Relaxed crystal structures

Bi2O2(SO3) (P1), relaxed in HSE06:
{"group": "P1", "cell": {"a": 4.176, "b": 4.289, "c": 6.994, "alpha": 105.42, "beta": 99.29, "gamma": 92.19}, "sites": [["Bi", "1a", 0, 0, 0], ["Bi", "1a", 0.4582, 0.3069, 0.6516], ["S", "1a", 0.7833, 0.5575, 0.3595], ["O", "1a", 0.1429, 0.5046, 0.3891], ["O", "1a", 0.5404, 0.8147, 0.8126], ["O", "1a", 0.6617, 0.3637, 0.1369], ["O", "1a", 0.7583, 0.9029, 0.3611], ["O", "1a", 1.014, 0.3196, 0.8132]]}

Bi16HfO19(SO3)7 (P1), relaxed in HSE06:
{"group": "P1", "cell": {"a": 10.691, "b": 9.299, "c": 10.108, "alpha": 85.04, "beta": 86, "gamma": 102.51}, "sites": [["Bi", "1a", 0.7563, 0.7566, 0.7549], ["Bi", "1a", 0.3506, 0.122, 0.5996], ["Bi", "1a", 0.3814, 0.8468, 0.3492], ["Bi", "1a", 0.8945, 0.1968, 0.2584], ["Bi", "1a", -0.0003, -0.0503, -0.0067], ["Bi", "1a", 0.5253, 0.3853, 0.8769], ["Bi", "1a", 0.7165, 0.129, 0.64], ["Bi", "1a", 0.1549, 0.5132, 0.5006], ["Bi", "1a", 0.2126, 0.2063, 0.2934], ["Bi", "1a", 0.7678, 0.5916, 0.1121], ["Bi", "1a", 0.8656, 0.3394, 0.9002], ["Bi", "1a", 0.418, 0.7654, 0.7182], ["Bi", "1a", 0.5475, 0.505, 0.5234], ["Bi", "1a", 0.0261, 0.8469, 0.3358], ["Bi", "1a", 0.1157, 0.5625, 0.1297], ["Bi", "1a", 0.6484, 0.9827, 0.9904], ["Hf", "1a", 1.024, 0.1305, 0.6081], ["S", "1a", 0.5511, 0.2172, 0.2636], ["S", "1a", 0.1948, 0.3524, 0.8291], ["S", "1a", 0.8423, 0.4741, 0.4605], ["S", "1a", 0.4388, 0.5905, 0.1222], ["S", "1a", 0.102, 0.7823, 0.7052], ["S", "1a", 0.717, 0.8559, 0.3852], ["S", "1a", 0.3372, 0.9969, 0.9591], ["O", "1a", 0.1395, 0.2078, 0.7665], ["O", "1a", 0.2009, 0.2693, 0.4973], ["O", "1a", 0.8509, 0.9832, 0.6792], ["O", "1a", 0.9115, 0.2648, 0.6487], ["O", "1a", 0.219, 0.9715, 0.3625], ["O", "1a", 0.7936, 0.3187, 0.4207], ["O", "1a", 0.8903, 0.4398, 0.095], ["O", "1a", 0.4382, 0.2415, 0.3613], ["O", "1a", 0.5634, 0.3304, 0.1447], ["O", "1a", 0.8327, 0.1256, 0.025], ["O", "1a", 0.4464, 0.5649, -0.0272], ["O", "1a", 0.5317, 0.5722, 0.7157], ["O", "1a", 0.1039, 0.3436, 0.9522], ["O", "1a", 0.1681, 0.4768, 0.7345], ["O", "1a", 0.4994, 0.2928, 0.648], ["O", "1a", 0.0609, 0.7062, 0.5828], ["O", "1a", 0.1471, 0.676, 0.306], ["O", "1a", 0.747, 0.4808, 0.5799], ["O", "1a", 0.807, 0.5758, 0.351], ["O", "1a", 0.0659, 0.3688, 0.2668], ["O", "1a", 0.6151, 0.8094, 0.2919], ["O", "1a", 0.7732, 0.8236, 0.9576], ["O", "1a", 0.3111, 0.4885, 0.1818], ["O", "1a", 0.4133, 0.7434, 0.1182], ["O", "1a", 0.7192, 0.4958, 0.9121], ["O", "1a", 0.3618, 0.9891, 0.8038], ["O", "1a", 0.4344, 0.9318, 0.5478], ["O", "1a", -0.0102, 0.7375, 0.8096], ["O", "1a", 0.1066, 0.9468, 0.6595], ["O", "1a", 0.3472, 0.632, 0.5054], ["O", "1a", 1.0003, 1.0994, 0.4166], ["O", "1a", 0.0308, 0.0353, 0.1791], ["O", "1a", 0.6613, 0.7646, 0.5192], ["O", "1a", 0.7166, 1.014, 0.4104], ["O", "1a", 0.958, 0.7487, 0.1237], ["O", "1a", 0.4945, 0.0686, 0.2136], ["O", "1a", 0.6785, 0.183, 0.8459], ["O", "1a", 0.2052, 0.894, -0.0039], ["O", "1a", 0.3229, 0.1502, 0.9733], ["O", "1a", 0.6009, 0.8801, 0.7796]]}

PbBi16O19(SO3)7 (P1), relaxed in HSE06:
{"group": "P1", "cell": {"a": 11.099, "b": 9.633, "c": 9.655, "alpha": 85.25, "beta": 85.88, "gamma": 104.94}, "sites": [["Bi", "1a", 0.7563, 0.7566, 0.7549], ["Bi", "1a", 0.2705, 0.0704, 0.6106], ["Bi", "1a", 0.3025, 0.8432, 0.3343], ["Bi", "1a", 0.8195, 0.1907, 0.279], ["Bi", "1a", -0.1003, -0.0539, 0.0177], ["Bi", "1a", 0.4714, 0.3469, 0.8631], ["Bi", "1a", 0.6194, 0.1162, 0.6365], ["Bi", "1a", 0.0823, 0.4668, 0.4996], ["Bi", "1a", 0.1379, 0.1712, 0.2773], ["Bi", "1a", 0.7132, 0.5588, 0.134], ["Bi", "1a", 0.8062, 0.3412, 0.8992], ["Bi", "1a", 0.4066, 0.7417, 0.7124], ["Bi", "1a", 0.4469, 0.4687, 0.5134], ["Bi", "1a", -0.0439, 0.8097, 0.3805], ["Bi", "1a", 0.0397, 0.5493, 0.1443], ["Bi", "1a", 0.5942, 0.943, 0.9916], ["Pb", "1a", 0.9484, 0.0909, 0.6339], ["S", "1a", 0.4753, 0.1899, 0.2955], ["S", "1a", 0.1063, 0.2474, 0.846], ["S", "1a", 0.7846, 0.4588, 0.5216], ["S", "1a", 0.3898, 0.5689, 0.0694], ["S", "1a", 0.0502, 0.6839, 0.7838], ["S", "1a", 0.6165, 0.8213, 0.3637], ["S", "1a", 0.3263, 0.9857, 0.9632], ["O", "1a", 0.0981, 0.0961, 0.7952], ["O", "1a", 0.1074, 0.1969, 0.494], ["O", "1a", 0.8288, 0.9815, 0.8147], ["O", "1a", 0.8098, 0.1707, 0.555], ["O", "1a", 0.1496, 0.951, 0.3688], ["O", "1a", 0.7191, 0.3965, 0.4001], ["O", "1a", 0.8314, 0.3883, 0.113], ["O", "1a", 0.3617, 0.2198, 0.3824], ["O", "1a", 0.5151, 0.3066, 0.1777], ["O", "1a", 0.7683, 0.0656, 0.0823], ["O", "1a", 0.3362, 0.4409, -0.0143], ["O", "1a", 0.4741, 0.5386, 0.7149], ["O", "1a", 0.0309, 0.2158, 0.9858], ["O", "1a", 0.0188, 0.2946, 0.7429], ["O", "1a", 0.4046, 0.2609, 0.6624], ["O", "1a", 0.044, 0.6621, 0.6295], ["O", "1a", 0.0821, 0.6407, 0.3423], ["O", "1a", 0.6987, 0.3781, 0.6525], ["O", "1a", 0.7722, 0.6117, 0.5207], ["O", "1a", 0.0133, 0.348, 0.2875], ["O", "1a", 0.5246, 0.8208, 0.2544], ["O", "1a", 0.7222, 0.777, 1.0011], ["O", "1a", 0.2811, 0.5747, 0.1673], ["O", "1a", 0.4157, 0.7021, -0.0408], ["O", "1a", 0.7005, 0.4943, 0.9243], ["O", "1a", 0.3233, 0.9507, 0.8069], ["O", "1a", 0.3612, 0.9142, 0.5286], ["O", "1a", -0.0051, 0.5358, 0.8633], ["O", "1a", -0.0461, 0.7678, 0.8189], ["O", "1a", 0.2788, 0.5314, 0.5199], ["O", "1a", 0.8919, 0.8857, 0.5721], ["O", "1a", -0.0508, 0.0411, 0.2746], ["O", "1a", 0.5343, 0.7292, 0.4925], ["O", "1a", 0.6532, 0.9708, 0.4089], ["O", "1a", 0.8998, 0.6785, 0.1599], ["O", "1a", 0.41, 0.0554, 0.2257], ["O", "1a", 0.625, 0.1528, 0.8539], ["O", "1a", 0.2115, 0.8937, 0.0457], ["O", "1a", 0.3146, 0.14, 0.9551], ["O", "1a", 0.5841, 0.8832, 0.7478]]}

Bi16O16(BO2F)(SO3)7 (P1), no spin, relaxed in HSE06:
{"group": "P1", "cell": {"a": 10.971, "b": 9.138, "c": 9.625, "alpha": 84, "beta": 88.67, "gamma": 103.15}, "sites": [["Bi", "1a", 0, 0, 0], ["Bi", "1a", 0.606, 0.1212, 0.6143], ["Bi", "1a", 0.2278, 0.2794, 0.2235], ["Bi", "1a", 0.843, 0.379, 0.8862], ["Bi", "1a", 0.488, 0.5054, 0.515], ["Bi", "1a", 0.1246, 0.6486, 0.1369], ["Bi", "1a", 0.7389, 0.7609, 0.7487], ["Bi", "1a", 0.3815, 0.8824, 0.3818], ["Bi", "1a", 0.2694, 0.1398, 0.6201], ["Bi", "1a", 0.8776, 0.2568, 0.2465], ["Bi", "1a", 0.5121, 0.3672, 0.8855], ["Bi", "1a", 0.1598, 0.5255, 0.499], ["Bi", "1a", 0.7817, 0.6337, 0.1358], ["Bi", "1a", 0.3941, 0.7598, 0.7502], ["Bi", "1a", 0.0516, 0.9211, 0.3979], ["Bi", "1a", 0.6548, 1.0048, 0.9886], ["B", "1a", 0.9469, 0.0667, 0.6228], ["S", "1a", 0.6245, 0.2673, 0.2509], ["S", "1a", 0.2225, 0.3736, 0.8718], ["S", "1a", 0.8407, 0.4961, 0.5007], ["S", "1a", 0.4468, 0.6345, 0.107], ["S", "1a", 0.07, 0.7594, 0.7773], ["S", "1a", 0.7268, 0.8669, 0.3733], ["S", "1a", 0.3321, 1.0049, 1.0328], ["F", "1a", 0.9283, 0.1633, 0.7159], ["O", "1a", 0.1648, 0.2268, 0.8138], ["O", "1a", 0.8005, 0.3282, 0.4836], ["O", "1a", 0.4301, 0.4729, 0.0693], ["O", "1a", 0.1116, 0.7718, 0.6237], ["O", "1a", 0.6876, 0.8361, 0.2262], ["O", "1a", 0.3735, 1.0099, 0.8814], ["O", "1a", 1.0511, 1.1082, 0.5354], ["O", "1a", 0.5792, 0.2238, 0.1119], ["O", "1a", 0.2894, 0.3646, 0.5066], ["O", "1a", 0.8893, 0.4645, 0.0887], ["O", "1a", 0.4952, 0.5701, 0.7293], ["O", "1a", 0.1782, 0.7358, 0.3335], ["O", "1a", 0.7957, 0.8783, 0.9338], ["O", "1a", 0.4188, 0.961, 0.5886], ["O", "1a", 0.0553, 0.104, 0.2259], ["O", "1a", 0.6692, 0.2005, 0.8301], ["O", "1a", 0.8577, 0.9421, 0.6136], ["O", "1a", 0.5363, 0.167, 0.3622], ["O", "1a", 0.1499, 0.3593, 1.0162], ["O", "1a", 0.7273, 0.536, 0.5643], ["O", "1a", 0.4105, 0.6173, 0.26], ["O", "1a", 0.9343, 0.6691, 0.7936], ["O", "1a", 0.6075, 0.816, 0.4672], ["O", "1a", 0.1941, 0.9167, 0.0501], ["O", "1a", 0.6136, 0.4251, 0.2661], ["O", "1a", 0.1798, 0.4963, 0.7842], ["O", "1a", 0.8657, 0.5771, 0.3508], ["O", "1a", 0.3389, 0.6897, 0.0358], ["O", "1a", 0.0614, 0.9216, 0.7954], ["O", "1a", 0.7557, 1.0389, 0.3664], ["O", "1a", 0.3219, 0.1651, 1.0489], ["O", "1a", 0.4798, 0.2722, 0.6408], ["O", "1a", 0.1174, 0.4379, 0.2901], ["O", "1a", 0.6985, 0.5003, 0.9124], ["O", "1a", 0.3445, 0.6716, 0.5297], ["O", "1a", 0.9654, 0.7882, 0.1306], ["O", "1a", 0.5863, 0.8895, 0.7792], ["O", "1a", 0.2452, 1.0325, 0.4054], ["O", "1a", 0.8291, 0.1649, 0.045]]}

Bi2O2(SO3) (P1), no spin, relaxed in HSE06:
{"group": "P1", "cell": {"a": 10.795, "b": 9.049, "c": 9.752, "alpha": 86.19, "beta": 89.71, "gamma": 104.15}, "sites": [["Bi", "1a", 0, 0, 0], ["Bi", "1a", 0.6211, 0.115, 0.6201], ["Bi", "1a", 0.2421, 0.2408, 0.257], ["Bi", "1a", 0.8793, 0.3568, 0.8975], ["Bi", "1a", 0.4895, 0.4977, 0.5225], ["Bi", "1a", 0.1291, 0.6254, 0.1414], ["Bi", "1a", 0.751, 0.7282, 0.7727], ["Bi", "1a", 0.3741, 0.8802, 0.3916], ["Bi", "1a", 0.2771, 0.136, 0.6255], ["Bi", "1a", 0.9085, 0.2416, 0.2648], ["Bi", "1a", 0.5251, 0.3525, 0.8848], ["Bi", "1a", 0.1533, 0.5105, 0.5026], ["Bi", "1a", 0.7792, 0.6089, 0.1395], ["Bi", "1a", 0.4075, 0.7562, 0.7616], ["Bi", "1a", 0.0255, 0.8752, 0.3713], ["Bi", "1a", 0.6541, 0.0007, 0.9843], ["S", "1a", 0.8912, 0.0912, 0.6281], ["S", "1a", 0.6051, 0.2456, 0.2459], ["S", "1a", 0.2033, 0.4236, 0.8564], ["S", "1a", 0.8435, 0.5005, 0.5159], ["S", "1a", 0.469, 0.6119, 0.115], ["S", "1a", 0.0878, 0.7549, 0.7615], ["S", "1a", 0.6776, 0.8458, 0.3353], ["S", "1a", 0.342, -0.0186, 0.042], ["O", "1a", 0.9325, 0.1383, 0.7704], ["O", "1a", 0.2722, 0.3045, 0.8221], ["O", "1a", 0.7889, 0.3401, 0.4758], ["O", "1a", 0.4172, 0.4578, 0.0557], ["O", "1a", 0.0942, 0.754, 0.6057], ["O", "1a", 0.6045, 0.909, 0.2222], ["O", "1a", 0.41, 0.0448, 0.9049], ["O", "1a", -0.0032, 0.1685, 0.5265], ["O", "1a", 0.5837, 0.2229, 0.0928], ["O", "1a", 0.2868, 0.353, 0.4886], ["O", "1a", 0.8983, 0.4575, 0.1088], ["O", "1a", 0.5075, 0.5756, 0.7267], ["O", "1a", 0.1668, 0.7319, 0.3333], ["O", "1a", 0.8002, 0.8583, 0.9606], ["O", "1a", 0.402, 0.9677, 0.5956], ["O", "1a", 0.0469, 0.1029, 0.2249], ["O", "1a", 0.6797, 0.2175, 0.8189], ["O", "1a", 0.8855, 0.9222, 0.6269], ["O", "1a", 0.4785, 0.1788, 0.3207], ["O", "1a", 0.1061, 0.3527, -0.0279], ["O", "1a", 0.731, 0.5475, 0.5807], ["O", "1a", 0.3566, 0.6327, 0.1997], ["O", "1a", 0.9493, 0.6726, 0.8092], ["O", "1a", 0.6041, 0.863, 0.4651], ["O", "1a", 0.2525, 0.8326, 0.0063], ["O", "1a", 0.6251, 0.4172, 0.2567], ["O", "1a", 0.1164, 0.4375, 0.7354], ["O", "1a", 0.8767, 0.5989, 0.3797], ["O", "1a", 0.4911, 0.7277, -0.0108], ["O", "1a", 0.1011, 0.9198, 0.7923], ["O", "1a", 0.8072, -0.042, 0.3356], ["O", "1a", 0.2522, 0.0833, 0.0712], ["O", "1a", 0.4777, 0.2767, 0.6384], ["O", "1a", 0.1014, 0.4032, 0.286], ["O", "1a", 0.7097, 0.5167, 0.9314], ["O", "1a", 0.3439, 0.6605, 0.5328], ["O", "1a", 0.9905, 0.7951, 0.1504], ["O", "1a", 0.5997, 0.9064, 0.7616], ["O", "1a", 0.2268, 0.0392, 0.4055], ["O", "1a", 0.8506, 0.1573, 0.0443]]}

Bi16AlO18(SO3)7F (P1), no spin, relaxed in HSE06:
{"group": "P1", "cell": {"a": 11.09, "b": 9.057, "c": 9.691, "alpha": 84.89, "beta": 91.72, "gamma": 104.01}, "sites": [["Bi", "1a", 0, 0, 0], ["Bi", "1a", 0.6453, 0.1361, 0.6231], ["Bi", "1a", 0.254, 0.2825, 0.2221], ["Bi", "1a", 0.867, 0.3914, 0.8507], ["Bi", "1a", 0.4973, 0.505, 0.4764], ["Bi", "1a", 0.1232, 0.633, 0.0993], ["Bi", "1a", 0.7617, 0.8058, 0.7286], ["Bi", "1a", 0.3867, 0.8831, 0.348], ["Bi", "1a", 0.2998, 0.1206, 0.5948], ["Bi", "1a", 0.9082, 0.2614, 0.2252], ["Bi", "1a", 0.5433, 0.4027, 0.8453], ["Bi", "1a", 0.1623, 0.5258, 0.4593], ["Bi", "1a", 0.7888, 0.6348, 0.0865], ["Bi", "1a", 0.4168, 0.7581, 0.7106], ["Bi", "1a", 0.0573, 0.9127, 0.3811], ["Bi", "1a", 0.6585, 1.0058, 1.0065], ["Al", "1a", 0.9664, 0.1556, 0.6029], ["S", "1a", 0.5962, 0.2652, 0.2294], ["S", "1a", 0.1682, 0.3127, 0.8112], ["S", "1a", 0.8162, 0.5555, 0.5089], ["S", "1a", 0.4696, 0.6242, 0.1139], ["S", "1a", 0.0881, 0.7518, 0.7595], ["S", "1a", 0.7363, 0.886, 0.3603], ["S", "1a", 0.3414, 1.0384, 0.9725], ["F", "1a", 0.9545, 0.2872, 0.4691], ["O", "1a", 0.0463, 0.2904, 0.7171], ["O", "1a", 0.7017, 0.5248, 0.4131], ["O", "1a", 0.5104, 0.627, -0.0356], ["O", "1a", 0.1503, 0.8039, 0.6194], ["O", "1a", 0.7271, 0.8707, 0.2038], ["O", "1a", 0.3357, 1.0045, 0.8201], ["O", "1a", 1.0613, 1.061, 0.5334], ["O", "1a", 0.5612, 0.1025, 0.185], ["O", "1a", 0.2812, 0.365, 0.4246], ["O", "1a", 0.9241, 0.4919, 0.0599], ["O", "1a", 0.5438, 0.6075, 0.6756], ["O", "1a", 0.1896, 0.7193, 0.2996], ["O", "1a", 0.7899, 0.8509, 0.9422], ["O", "1a", 0.4255, 0.9751, 0.5603], ["O", "1a", 0.0283, 0.0969, 0.2141], ["O", "1a", 0.6553, 0.2198, 0.8253], ["O", "1a", 0.8267, 1.0638, 0.681], ["O", "1a", 0.4756, 0.2892, 0.2853], ["O", "1a", 0.1203, 0.3506, 0.9442], ["O", "1a", 0.795, 0.4058, 0.6057], ["O", "1a", 0.3354, 0.5243, 0.1201], ["O", "1a", 1.0008, 0.5989, 0.7357], ["O", "1a", 0.6061, 0.8351, 0.4177], ["O", "1a", 0.2091, 0.974, 0.0302], ["O", "1a", 0.6255, 0.3657, 0.0942], ["O", "1a", 0.2536, 0.4518, 0.7428], ["O", "1a", 0.9221, 0.5663, 0.4128], ["O", "1a", 0.4515, 0.782, 0.1247], ["O", "1a", 0.0011, 0.8554, 0.7827], ["O", "1a", 0.7767, 1.0566, 0.3751], ["O", "1a", 0.3637, 0.2101, 0.973], ["O", "1a", 0.4823, 0.3002, 0.6188], ["O", "1a", 0.1048, 0.4236, 0.2428], ["O", "1a", 0.744, 0.5479, 0.8722], ["O", "1a", 0.3558, 0.6772, 0.498], ["O", "1a", 0.9802, 0.7842, 0.1124], ["O", "1a", 0.6001, 0.9085, 0.7467], ["O", "1a", 0.2485, 1.0334, 0.3721], ["O", "1a", 0.8366, 0.1563, 0.0307]]}

Bi16ZrO19(SO3)7 (P1), relaxed in HSE06:
{"group": "P1", "cell": {"a": 11.556, "b": 9.522, "c": 9.646, "alpha": 81.84, "beta": 88.67, "gamma": 105.95}, "sites": [["Bi", "1a", 0.7563, 0.7566, 0.7549], ["Bi", "1a", 0.3384, 0.068, 0.6213], ["Bi", "1a", 0.3579, 0.8168, 0.3446], ["Bi", "1a", 0.8947, 0.2088, 0.2606], ["Bi", "1a", -0.029, -0.0368, 0.012], ["Bi", "1a", 0.5345, 0.3544, 0.8803], ["Bi", "1a", 0.6651, 0.1077, 0.6473], ["Bi", "1a", 0.1232, 0.4075, 0.4526], ["Bi", "1a", 0.2341, 0.1571, 0.2465], ["Bi", "1a", 0.7793, 0.5354, 0.123], ["Bi", "1a", 0.8522, 0.3575, 0.8554], ["Bi", "1a", 0.4194, 0.7196, 0.7199], ["Bi", "1a", 0.5381, 0.5337, 0.4871], ["Bi", "1a", 0.0328, 0.8078, 0.3661], ["Bi", "1a", 0.1297, 0.6042, 0.1044], ["Bi", "1a", 0.6491, 0.9207, 1.0225], ["Zr", "1a", 1.003, 0.0654, 0.6074], ["S", "1a", 0.5288, 0.1959, 0.2821], ["S", "1a", 0.1503, 0.3037, 0.8451], ["S", "1a", 0.8386, 0.4607, 0.4621], ["S", "1a", 0.4321, 0.553, 0.1154], ["S", "1a", 0.0774, 0.7454, 0.7342], ["S", "1a", 0.7122, 0.8579, 0.3577], ["S", "1a", 0.3387, 0.9675, 0.9594], ["O", "1a", 0.1344, 0.2308, 0.71], ["O", "1a", 0.1686, 0.2035, 0.4342], ["O", "1a", 0.8621, 0.9837, 0.746], ["O", "1a", 0.9526, 0.2371, 0.5038], ["O", "1a", 0.2218, 0.9454, 0.3702], ["O", "1a", 0.7932, 0.3597, 0.349], ["O", "1a", 0.8542, 0.3576, 0.0771], ["O", "1a", 0.4202, 0.2245, 0.3618], ["O", "1a", 0.5665, 0.3186, 0.1573], ["O", "1a", 0.8226, 0.0242, 0.0852], ["O", "1a", 0.4549, 0.5145, -0.0343], ["O", "1a", 0.5356, 0.5238, 0.7041], ["O", "1a", 0.0337, 0.2093, 0.9387], ["O", "1a", 0.1263, 0.4492, 0.8081], ["O", "1a", 0.5126, 0.1847, 0.6666], ["O", "1a", 0.09, 0.7071, 0.5887], ["O", "1a", 0.1819, 0.66, 0.301], ["O", "1a", 0.765, 0.3791, 0.5971], ["O", "1a", 0.7879, 0.5877, 0.4155], ["O", "1a", 0.0582, 0.3929, 0.2482], ["O", "1a", 0.6129, 0.8057, 0.2566], ["O", "1a", 0.7399, 0.7628, 0.9747], ["O", "1a", 0.306, 0.459, 0.1649], ["O", "1a", 0.4221, 0.7089, 0.0777], ["O", "1a", 0.7232, 0.478, 0.8987], ["O", "1a", 0.3374, 0.9035, 0.8161], ["O", "1a", 0.402, 0.8968, 0.5537], ["O", "1a", -0.0559, 0.6844, 0.7838], ["O", "1a", 0.101, 0.9168, 0.7114], ["O", "1a", 0.3934, 0.6224, 0.5082], ["O", "1a", 0.9477, 0.9225, 0.487], ["O", "1a", 0.0438, 0.0142, 0.2053], ["O", "1a", 0.6481, 0.7586, 0.4973], ["O", "1a", 0.7086, 1.0086, 0.3825], ["O", "1a", 0.9628, 0.6687, 0.1238], ["O", "1a", 0.468, 0.0604, 0.2162], ["O", "1a", 0.7015, 0.167, 0.8515], ["O", "1a", 0.2194, 0.8822, 0.0376], ["O", "1a", 0.3272, 0.1198, 0.9084], ["O", "1a", 0.5934, 0.8628, 0.7575]]}

Bi16O16(SO3)7(SeO3) (P1), relaxed in HSE06:
{"group": "P1", "cell": {"a": 10.992, "b": 9.255, "c": 9.522, "alpha": 82.41, "beta": 87.66, "gamma": 103.73}, "sites": [["Bi", "1a", 0.7563, 0.7566, 0.7549], ["Bi", "1a", 0.3161, 0.1282, 0.6602], ["Bi", "1a", 0.3978, 0.8994, 0.4032], ["Bi", "1a", 0.936, 0.2697, 0.278], ["Bi", "1a", 0.0034, 0.0105, 0.009], ["Bi", "1a", 0.5617, 0.3838, 0.9097], ["Bi", "1a", 0.6522, 0.1537, 0.6538], ["Bi", "1a", 0.1898, 0.5199, 0.5245], ["Bi", "1a", 0.2542, 0.2561, 0.2593], ["Bi", "1a", 0.8112, 0.6346, 0.1607], ["Bi", "1a", 0.9006, 0.406, 0.905], ["Bi", "1a", 0.4401, 0.7694, 0.7788], ["Bi", "1a", 0.5053, 0.5059, 0.5018], ["Bi", "1a", 0.0599, 0.8811, 0.4106], ["Bi", "1a", 0.1491, 0.6523, 0.1526], ["Bi", "1a", 0.6873, 1.0203, 1.0277], ["Se", "1a", 0.9899, 0.129, 0.6376], ["S", "1a", 0.6152, 0.2558, 0.2949], ["S", "1a", 0.2274, 0.3716, 0.8872], ["S", "1a", 0.8656, 0.5063, 0.5473], ["S", "1a", 0.4855, 0.6236, 0.1335], ["S", "1a", 0.1165, 0.759, 0.7946], ["S", "1a", 0.7297, 0.8748, 0.3861], ["S", "1a", 0.3692, 1.0079, 1.0415], ["O", "1a", 0.1988, 0.2209, 0.8319], ["O", "1a", 0.3168, 0.3558, 0.5037], ["O", "1a", 0.9168, 1.0902, 0.8021], ["O", "1a", 0.8884, 0.2118, 0.5512], ["O", "1a", 0.2452, 1.0206, 0.4238], ["O", "1a", 0.8871, 0.5064, 0.3881], ["O", "1a", 0.9429, 0.4655, 0.1089], ["O", "1a", 0.4812, 0.1647, 0.3396], ["O", "1a", 0.6093, 0.4152, 0.3093], ["O", "1a", 0.8726, 0.1565, 0.0652], ["O", "1a", 0.4513, 0.469, 0.0858], ["O", "1a", 0.5677, 0.6075, 0.7618], ["O", "1a", 0.1677, 0.3348, 1.0393], ["O", "1a", 0.1415, 0.4569, 0.8098], ["O", "1a", 0.4975, 0.2718, 0.6712], ["O", "1a", 0.1368, 0.7541, 0.6358], ["O", "1a", 0.193, 0.7096, 0.3578], ["O", "1a", 0.731, 0.4149, 0.5918], ["O", "1a", 0.858, 0.6649, 0.5626], ["O", "1a", 0.1234, 0.4051, 0.3112], ["O", "1a", 0.7021, 0.7195, 0.3398], ["O", "1a", 0.8164, 0.8572, 1.0188], ["O", "1a", 0.4253, 0.5966, 0.2848], ["O", "1a", 0.404, 0.711, 0.0509], ["O", "1a", 0.7472, 0.5239, 0.9237], ["O", "1a", 0.3842, 1.001, 0.8815], ["O", "1a", 0.4396, 0.9625, 0.6072], ["O", "1a", -0.0177, 0.6671, 0.8414], ["O", "1a", 0.1094, 0.9184, 0.8068], ["O", "1a", 0.3739, 0.6562, 0.5567], ["O", "1a", 0.9514, 0.9593, 0.5833], ["O", "1a", 0.0639, 0.1063, 0.2694], ["O", "1a", 0.673, 0.8459, 0.5391], ["O", "1a", 0.6409, 0.9537, 0.3064], ["O", "1a", 0.9985, 0.7692, 0.1718], ["O", "1a", 0.6367, 0.2549, 0.1354], ["O", "1a", 0.6907, 0.2136, 0.8588], ["O", "1a", 0.2369, 0.9151, 0.0939], ["O", "1a", 0.3624, 0.1668, 1.0528], ["O", "1a", 0.6236, 0.9071, 0.811]]}

Bi16SnO19(SO3)7 (P1), relaxed in HSE06:
{"group": "P1", "cell": {"a": 11.53, "b": 8.989, "c": 9.562, "alpha": 85.09, "beta": 94.18, "gamma": 104.78}, "sites": [["Bi", "1a", 0.7563, 0.7566, 0.7549], ["Bi", "1a", 0.2719, 0.0816, 0.6116], ["Bi", "1a", 0.3749, 0.844, 0.3735], ["Bi", "1a", 0.9236, 0.226, 0.2515], ["Bi", "1a", -0.0297, -0.052, 0.0256], ["Bi", "1a", 0.5242, 0.3498, 0.8848], ["Bi", "1a", 0.6022, 0.078, 0.6473], ["Bi", "1a", 0.1876, 0.4713, 0.4834], ["Bi", "1a", 0.2303, 0.2041, 0.2367], ["Bi", "1a", 0.8029, 0.5771, 0.1379], ["Bi", "1a", 0.8323, 0.308, 0.8989], ["Bi", "1a", 0.417, 0.7003, 0.7541], ["Bi", "1a", 0.4949, 0.446, 0.5098], ["Bi", "1a", 0.0265, 0.8337, 0.44], ["Bi", "1a", 0.1279, 0.6249, 0.1181], ["Bi", "1a", 0.625, 0.9431, 1.0231], ["Sn", "1a", 0.9515, 0.0683, 0.6362], ["S", "1a", 0.5832, 0.2193, 0.2409], ["S", "1a", 0.1459, 0.3032, 0.8434], ["S", "1a", 0.8583, 0.3867, 0.5219], ["S", "1a", 0.4084, 0.587, 0.1239], ["S", "1a", 0.0926, 0.6718, 0.7704], ["S", "1a", 0.7346, 0.8862, 0.3881], ["S", "1a", 0.313, 0.9663, 0.9725], ["O", "1a", 0.0869, 0.1325, 0.7977], ["O", "1a", 0.312, 0.3059, 0.4787], ["O", "1a", 0.825, 1.0064, 0.7727], ["O", "1a", 0.9491, 0.2972, 0.6024], ["O", "1a", 0.2579, 0.9921, 0.4091], ["O", "1a", 0.9452, 0.5291, 0.4608], ["O", "1a", 0.9268, 0.4344, 0.0899], ["O", "1a", 0.5549, 0.207, 0.3956], ["O", "1a", 0.7184, 0.2758, 0.2313], ["O", "1a", 0.8431, 0.1092, 0.0658], ["O", "1a", 0.4725, 0.5761, -0.0099], ["O", "1a", 0.5307, 0.5374, 0.7207], ["O", "1a", 0.1517, 0.2791, 1.0024], ["O", "1a", 0.2698, 0.3373, 0.7894], ["O", "1a", 0.4955, 0.2441, 0.672], ["O", "1a", 0.1522, 0.7934, 0.6525], ["O", "1a", 0.1991, 0.6756, 0.3401], ["O", "1a", 0.7936, 0.4275, 0.6382], ["O", "1a", 0.8171, 0.7909, 0.3495], ["O", "1a", 0.1346, 0.3725, 0.2826], ["O", "1a", 0.4978, 0.7099, 0.2018], ["O", "1a", 0.7949, 0.7809, 0.9982], ["O", "1a", 0.4037, 0.4379, 0.2121], ["O", "1a", 0.4238, 0.907, -0.0546], ["O", "1a", 0.7222, 0.4598, 0.9388], ["O", "1a", 0.2006, 0.6367, 0.8543], ["O", "1a", 0.4307, 0.924, 0.6024], ["O", "1a", 0.039, 0.7491, 0.8759], ["O", "1a", -0.0775, 0.8391, 0.62], ["O", "1a", 0.3743, 0.6151, 0.5162], ["O", "1a", 1.0868, 1.0829, 0.5139], ["O", "1a", 0.0366, 0.0569, 0.2274], ["O", "1a", 0.6678, 0.8089, 0.517], ["O", "1a", 0.8214, 1.0365, 0.4441], ["O", "1a", 0.9873, 0.7348, 0.1625], ["O", "1a", 0.5537, 0.0501, 0.2056], ["O", "1a", 0.6441, 0.1554, 0.8826], ["O", "1a", 0.2606, 0.8747, 0.1086], ["O", "1a", 0.3605, 0.1263, 1.0178], ["O", "1a", 0.5966, 0.8518, 0.7971]]}
